Relaxed structures from a DFT study of the reaction OH* + MeSO3H → O3SMe* + H2O (surface group's replacement) on hydroxylated β-Ga2O3(010), with 5.8 terminal OH and 5.8 bridging OH per nm²

They can include metastable forms and reference structures, such as a clean host or a free molecule. Learned potentials proposed many of the starting structures, and made any amorphous part.

A slab (CGa48H34O90S), relaxed in r2SCAN+rVV10 with the first 64 atoms held:
174
Lattice="11.595 0 0 -2.9132 11.8541 0 0 0 30" pbc="T T F"
H 0.086 2.013 6
H 5.876 2.017 6.003
H 3.481 5.823 6.08
H 9.279 5.826 6.08
H 0.776 6.104 6.14
H 6.575 6.106 6.142
H 3.143 9.469 6.338
H 8.938 9.467 6.337
O 2.661 6.245 6.365
O 8.458 6.245 6.366
O -0.102 5.953 6.536
O 5.697 5.956 6.537
O 2.764 10.25 6.752
O 8.56 10.249 6.75
O -0.211 1.915 6.909
O 5.583 1.913 6.912
H -0.789 7.461 7.335
H 5.008 7.463 7.335
H 4.661 0.448 7.402
H 10.461 0.448 7.402
H -1.98 11.414 7.382
H 3.818 11.414 7.382
H 4.384 3.201 7.571
H 10.173 3.206 7.567
Ga 0.117 4.928 8.009
Ga 5.914 4.929 8.009
Ga 2.827 6.977 7.999
Ga 8.624 6.977 8
O 1.466 0.061 8.066
O 7.263 0.061 8.067
O -1.32 7.886 8.054
O 4.477 7.888 8.054
O 1.3 11.826 8.139
O 7.098 11.827 8.137
O 1.547 3.789 8.156
O 7.344 3.789 8.156
O 4.306 3.982 8.152
O 10.102 3.982 8.155
O 1.374 8.075 8.207
O 7.172 8.075 8.207
Ga 1.709 9.922 8.244
Ga 7.506 9.922 8.243
Ga 1.116 1.959 8.26
Ga 6.912 1.959 8.261
Ga 2.921 4.041 9.534
Ga 8.717 4.042 9.535
Ga 4.236 1.048 9.645
Ga 10.034 1.049 9.644
O 2.686 2.036 9.598
O 8.483 2.036 9.598
O 0.06 5.902 9.586
O 5.857 5.903 9.587
O 2.857 5.961 9.554
O 8.654 5.961 9.555
Ga -0.029 7.827 9.558
Ga 5.768 7.827 9.558
O 0.17 9.835 9.603
O 5.967 9.835 9.604
Ga -1.381 10.825 9.586
Ga 4.416 10.825 9.586
O 2.834 9.941 9.747
O 8.632 9.941 9.747
O 0.026 1.931 9.768
O 5.823 1.93 9.769
O 9.948 3.973 11.046
O -1.288 7.882 11.04
O 1.545 3.854 11.138
O 7.336 3.851 11.128
O 4.148 3.991 11.054
Ga -0.038 4.836 11.069
Ga 5.762 4.851 11.082
Ga 2.9 6.995 11.078
Ga 8.698 7.01 11.067
O 4.509 7.873 11.057
O 1.332 8.009 11.135
O 7.127 8.011 11.143
O 4.278 0.045 11.186
O 10.07 0.047 11.185
Ga 1.331 1.872 11.22
Ga 7.124 1.873 11.213
Ga 1.55 9.987 11.208
Ga 7.344 9.988 11.21
O -1.401 11.816 11.155
O 4.392 11.817 11.152
O 8.569 2.059 12.647
Ga 8.776 4.047 12.558
Ga 2.984 4.052 12.573
O 0.054 5.894 12.572
O 5.843 5.894 12.6
O 2.833 5.98 12.617
O 8.618 5.96 12.578
Ga -0.114 7.811 12.563
Ga 5.67 7.812 12.591
O 0.091 9.805 12.642
O 5.893 9.794 12.641
Ga 4.344 1.065 12.725
Ga 10.153 1.074 12.721
O 0.175 1.926 12.741
O 5.956 1.933 12.738
O 2.771 2.06 12.653
O 2.712 9.918 12.738
O 8.503 9.949 12.743
Ga -1.479 10.814 12.71
Ga 4.32 10.8 12.695
O 4.271 3.973 14.018
O 10.083 4.005 14.002
O -1.412 7.851 14.003
O 7.428 3.907 14.145
Ga 0.077 4.894 14.098
Ga 5.853 4.865 14.12
Ga 8.616 6.943 14.126
Ga 2.835 7.022 14.142
O 1.24 7.95 14.147
O 4.447 7.853 14.111
O 4.277 0.028 14.245
O 10.07 0.052 14.246
Ga 7.21 1.894 14.219
O 1.624 3.897 14.187
O 7.074 7.946 14.164
Ga 1.424 9.952 14.213
Ga 7.241 9.987 14.221
O 4.363 11.823 14.232
Ga 1.417 1.89 14.258
O -1.431 11.824 14.263
Ga 3.173 3.988 15.536
Ga 8.982 3.994 15.508
Ga -0.331 7.854 15.535
O 2.813 2.139 15.622
O 8.562 2.159 15.622
O 2.797 5.911 15.634
O 5.797 5.902 15.646
O 0.078 5.962 15.617
Ga 5.692 7.841 15.579
O 0.037 9.695 15.592
O 5.836 9.733 15.554
O 0.035 1.957 15.658
O 5.879 1.982 15.706
O 8.615 5.874 15.656
O 2.734 9.839 15.698
O 8.544 9.903 15.724
Ga 4.251 1.024 15.807
Ga 10.007 1.036 15.812
Ga -1.403 10.813 15.819
Ga 4.363 10.774 15.764
H -0.035 2.743 16.232
H -0.39 5.473 16.335
H 5.317 5.403 16.366
H 3.218 6.288 16.423
H 9.122 6.398 16.354
H 2.198 10.169 16.448
H 6.442 1.707 16.452
H 7.996 10.204 16.479
O 10.308 4.032 16.857
O 4.19 4.333 17.036
O -1.439 7.513 16.986
O 4.482 7.748 17.236
O 4.448 0.027 17.305
O 10.154 0.042 17.31
H -1.946 8.258 17.322
O 4.37 11.73 17.31
O 6.832 7.858 17.39
O -1.225 11.547 17.448
H 4.464 3.598 17.589
H 0.897 0.173 17.72
H 0.651 11.737 17.689
H 3.48 11.727 17.698
H 6.36 11.821 17.706
H 10.008 4.059 17.77
S 5.623 7.67 18.237
H 5.368 9.978 18.618
O 5.608 6.507 19.067
C 5.46 9.099 19.253
H 4.568 8.968 19.864
H 6.346 9.154 19.883

A slab (CGa48H34O90S), relaxed in r2SCAN+rVV10 with the first 64 atoms held:
174
Lattice="11.595 0 0 -2.9132 11.8541 0 0 0 30" pbc="T T F"
H 0.086 2.013 6
H 5.876 2.017 6.003
H 3.481 5.823 6.08
H 9.279 5.826 6.08
H 0.776 6.104 6.14
H 6.575 6.106 6.142
H 3.143 9.469 6.338
H 8.938 9.467 6.337
O 2.661 6.245 6.366
O 8.458 6.245 6.366
O -0.102 5.953 6.536
O 5.697 5.956 6.538
O 8.56 10.249 6.75
O 2.764 10.25 6.752
O -0.211 1.915 6.909
O 5.583 1.913 6.912
H -0.789 7.461 7.334
H 5.008 7.463 7.335
H 4.661 0.448 7.402
H 10.461 0.448 7.402
H -1.98 11.414 7.382
H 3.818 11.414 7.382
H 4.384 3.201 7.571
H 10.173 3.206 7.567
Ga 0.117 4.928 8.009
Ga 5.914 4.929 8.009
Ga 2.827 6.977 7.999
Ga 8.624 6.977 8
O 1.466 0.061 8.066
O 7.262 0.062 8.067
O -1.32 7.886 8.054
O 4.476 7.888 8.054
O 1.3 11.826 8.138
O 7.098 11.827 8.137
O 1.547 3.789 8.156
O 7.344 3.789 8.156
O 4.306 3.982 8.152
O 10.102 3.982 8.155
O 1.374 8.075 8.206
O 7.172 8.075 8.206
Ga 1.709 9.922 8.244
Ga 7.506 9.922 8.244
Ga 1.116 1.959 8.26
Ga 6.912 1.959 8.261
Ga 2.921 4.041 9.534
Ga 8.717 4.042 9.535
Ga 4.236 1.048 9.644
Ga 10.034 1.049 9.644
O 2.686 2.036 9.598
O 8.483 2.036 9.598
O 0.06 5.902 9.586
O 5.857 5.903 9.587
O 2.857 5.961 9.554
O 8.654 5.961 9.554
Ga -0.03 7.827 9.558
Ga 5.768 7.827 9.558
O 0.17 9.834 9.603
O 5.967 9.835 9.604
Ga -1.381 10.825 9.586
Ga 4.416 10.825 9.586
O 2.834 9.941 9.747
O 8.632 9.941 9.747
O 0.026 1.931 9.768
O 5.823 1.93 9.769
O 4.147 3.983 11.049
O 9.947 3.973 11.046
O -1.29 7.878 11.041
O 4.504 7.881 11.05
O 7.336 3.846 11.13
O 1.543 3.851 11.133
Ga -0.038 4.836 11.067
Ga 5.762 4.838 11.066
Ga 2.898 6.999 11.077
Ga 8.695 7.006 11.07
O 1.332 8.012 11.137
O 7.126 8.014 11.141
O 4.277 0.047 11.189
O 10.072 0.048 11.186
Ga 1.332 1.869 11.219
Ga 7.126 1.867 11.22
Ga 1.553 9.992 11.213
Ga 7.345 9.991 11.21
O -1.4 11.813 11.156
O 4.395 11.812 11.158
Ga 2.976 4.048 12.562
Ga 8.779 4.038 12.56
O 0.055 5.897 12.568
O 5.845 5.904 12.565
O 2.831 5.974 12.611
O 8.614 5.953 12.581
Ga -0.116 7.813 12.563
Ga 5.665 7.82 12.579
O 0.094 9.798 12.647
O 5.889 9.798 12.646
Ga 4.349 1.066 12.734
Ga 10.151 1.071 12.725
O 0.172 1.927 12.738
O 5.967 1.921 12.742
O 2.771 2.059 12.655
O 8.571 2.058 12.655
O 2.712 9.927 12.746
O 8.506 9.947 12.741
Ga -1.475 10.813 12.712
Ga 4.319 10.813 12.715
O 4.28 3.991 13.996
O 10.086 4.012 14.002
O -1.406 7.839 14.008
Ga 0.082 4.896 14.093
Ga 5.868 4.876 14.07
Ga 8.618 6.938 14.129
O 4.435 7.834 14.098
O 10.063 0.047 14.248
O 1.633 3.906 14.173
O 7.428 3.904 14.159
Ga 2.829 6.988 14.151
O 1.251 7.939 14.165
O 7.077 7.943 14.154
Ga 1.432 9.955 14.227
Ga 7.245 9.983 14.219
O 4.26 0.03 14.252
Ga 1.405 1.891 14.255
Ga 7.202 1.89 14.259
O -1.44 11.824 14.264
O 4.353 11.824 14.266
Ga 3.206 3.971 15.514
Ga 9 3.992 15.515
Ga -0.317 7.848 15.536
O 5.839 9.714 15.549
O 0.016 1.969 15.64
O 5.809 1.966 15.641
O 2.776 2.15 15.633
O 8.57 2.165 15.632
O 5.834 5.92 15.593
O 0.094 5.953 15.619
Ga 5.681 7.844 15.553
O 0.03 9.691 15.585
O 2.825 5.871 15.674
O 8.626 5.875 15.666
O 2.725 9.868 15.713
O 8.537 9.888 15.726
Ga 4.206 1.012 15.826
Ga 10.001 1.028 15.82
Ga -1.413 10.803 15.815
Ga 4.37 10.767 15.798
H -0.03 2.739 16.235
H 5.78 2.722 16.252
H 5.414 5.37 16.308
H -0.378 5.462 16.335
H 3.296 6.319 16.401
H 9.139 6.395 16.36
H 2.2 10.233 16.46
H 7.995 10.239 16.468
O 4.526 4.045 16.863
O 10.319 4.044 16.871
O -1.41 7.509 16.999
O 4.346 7.7 17.14
O 10.205 0.018 17.299
O 1.521 11.842 17.294
H -1.886 8.266 17.353
O -1.253 11.542 17.444
O 4.524 11.513 17.434
O 6.679 7.792 17.483
H 0.837 0.109 17.723
H 6.602 0.059 17.711
H 0.649 11.697 17.701
H 6.407 11.736 17.68
H 10.007 4.073 17.779
H 4.299 4.254 17.774
S 5.412 7.536 18.209
H 5.119 9.791 18.787
O 5.318 6.283 18.905
C 5.164 8.854 19.344
H 4.227 8.669 19.865
H 5.997 8.839 20.046

A slab (CGa48H34O90S), relaxed in r2SCAN+rVV10 with the first 64 atoms held:
174
Lattice="11.595 0 0 -2.9132 11.8541 0 0 0 30" pbc="T T F"
H 0.086 2.013 6
H 5.876 2.017 6.003
H 3.481 5.823 6.08
H 9.279 5.826 6.08
H 0.776 6.104 6.14
H 6.575 6.106 6.142
H 3.143 9.469 6.338
H 8.938 9.467 6.337
O 2.661 6.245 6.365
O 8.458 6.245 6.366
O -0.102 5.953 6.536
O 5.697 5.956 6.537
O 2.764 10.25 6.752
O 8.56 10.249 6.75
O -0.211 1.915 6.909
O 5.583 1.913 6.912
H -0.789 7.461 7.335
H 5.008 7.463 7.335
H 4.661 0.448 7.402
H 10.461 0.448 7.402
H -1.98 11.414 7.382
H 3.818 11.414 7.382
H 4.384 3.201 7.571
H 10.173 3.206 7.567
Ga 0.117 4.928 8.009
Ga 5.914 4.929 8.009
Ga 2.827 6.977 7.999
Ga 8.624 6.977 8
O 1.466 0.061 8.066
O 7.263 0.061 8.067
O -1.32 7.886 8.054
O 4.477 7.888 8.054
O 1.3 11.826 8.139
O 7.098 11.827 8.137
O 1.547 3.789 8.156
O 7.344 3.789 8.156
O 4.306 3.982 8.152
O 10.102 3.982 8.155
O 1.374 8.075 8.207
O 7.172 8.075 8.207
Ga 1.709 9.922 8.244
Ga 7.506 9.922 8.243
Ga 1.116 1.959 8.26
Ga 6.912 1.959 8.261
Ga 2.921 4.041 9.534
Ga 8.717 4.042 9.535
Ga 4.236 1.048 9.645
Ga 10.034 1.049 9.644
O 2.686 2.036 9.598
O 8.483 2.036 9.598
O 0.06 5.902 9.586
O 5.857 5.903 9.587
O 2.857 5.961 9.554
O 8.654 5.961 9.555
Ga -0.029 7.827 9.558
Ga 5.768 7.827 9.558
O 0.17 9.835 9.603
O 5.967 9.835 9.604
Ga -1.381 10.825 9.586
Ga 4.416 10.825 9.586
O 2.834 9.941 9.747
O 8.632 9.941 9.747
O 0.026 1.931 9.768
O 5.823 1.93 9.769
O 4.15 3.979 11.048
O -1.291 7.877 11.044
O 4.504 7.883 11.041
O 1.541 3.848 11.128
O 7.335 3.851 11.138
O 9.945 3.981 11.051
Ga -0.036 4.838 11.071
Ga 5.759 4.844 11.077
Ga 2.896 7.007 11.063
Ga 8.696 7.003 11.073
O 1.329 8.014 11.138
O 7.128 8.014 11.137
O 4.277 0.047 11.189
O 10.069 0.049 11.187
Ga 1.332 1.868 11.217
Ga 7.123 1.871 11.225
Ga 1.551 9.993 11.212
Ga 7.345 9.995 11.208
O -1.402 11.812 11.155
O 4.396 11.815 11.16
O 2.778 2.054 12.65
Ga 2.978 4.039 12.56
Ga 8.777 4.047 12.566
O 0.055 5.898 12.575
O 5.843 5.911 12.581
O 2.824 5.962 12.576
O 8.61 5.962 12.592
Ga -0.126 7.815 12.571
Ga 5.674 7.825 12.558
O 0.091 9.797 12.647
O 5.889 9.8 12.644
Ga 4.351 1.06 12.737
Ga 10.144 1.074 12.726
O 0.169 1.918 12.734
O 8.567 2.07 12.666
O 2.711 9.937 12.742
O 8.508 9.935 12.739
Ga -1.476 10.811 12.71
Ga 4.32 10.82 12.721
O 5.968 1.919 12.751
O 4.287 4.022 13.998
O 10.08 4.025 14.01
O -1.401 7.835 14.034
O 4.385 7.852 14.039
O 1.625 3.876 14.148
Ga 0.089 4.886 14.096
Ga 5.868 4.917 14.114
Ga 2.798 6.969 14.107
Ga 8.61 6.952 14.14
O 10.064 0.042 14.245
O 7.416 3.925 14.19
O 1.243 7.943 14.158
O 7.051 7.937 14.158
Ga 1.442 9.959 14.226
Ga 7.254 9.975 14.22
O 4.265 0.028 14.257
Ga 1.403 1.884 14.251
Ga 7.193 1.897 14.273
O -1.44 11.818 14.262
O 4.363 11.826 14.278
Ga 3.218 3.951 15.516
Ga 8.997 4.001 15.524
Ga 5.54 7.867 15.5
O 5.856 9.705 15.55
O 0.014 1.964 15.64
O 2.781 2.135 15.621
O 8.571 2.17 15.637
O 2.858 5.843 15.587
O 0.13 5.942 15.63
Ga -0.283 7.846 15.553
O 0.047 9.691 15.589
O 5.805 1.967 15.656
O 8.63 5.894 15.687
O 5.839 5.992 15.655
O 2.757 9.861 15.691
O 8.538 9.892 15.734
Ga 4.209 0.998 15.841
Ga 9.997 1.027 15.816
Ga -1.402 10.794 15.811
Ga 4.392 10.777 15.82
H -0.03 2.736 16.233
H 5.765 2.726 16.267
H -0.353 5.459 16.345
H 5.34 5.453 16.327
H 2.471 6.28 16.383
H 9.166 6.409 16.366
H 2.226 10.156 16.461
H 8.002 10.308 16.452
O 4.52 4.03 16.864
O 10.323 4.051 16.871
O -1.377 7.507 17.013
O 4.698 8.021 17.232
O 1.527 11.832 17.307
O 7.301 11.842 17.275
H -1.742 8.286 17.443
O -1.244 11.525 17.444
O 4.532 11.525 17.45
O 2.343 7.44 17.594
H 0.851 0.1 17.723
H 6.632 0.136 17.687
H 4.265 4.461 17.693
H 0.653 11.688 17.711
H 6.426 11.694 17.675
H 10.026 4.068 17.785
S 3.679 7.449 18.186
O 4.111 6.178 18.723
H 3.463 9.625 19.023
C 3.663 8.652 19.471
H 4.639 8.648 19.951
H 2.881 8.368 20.172
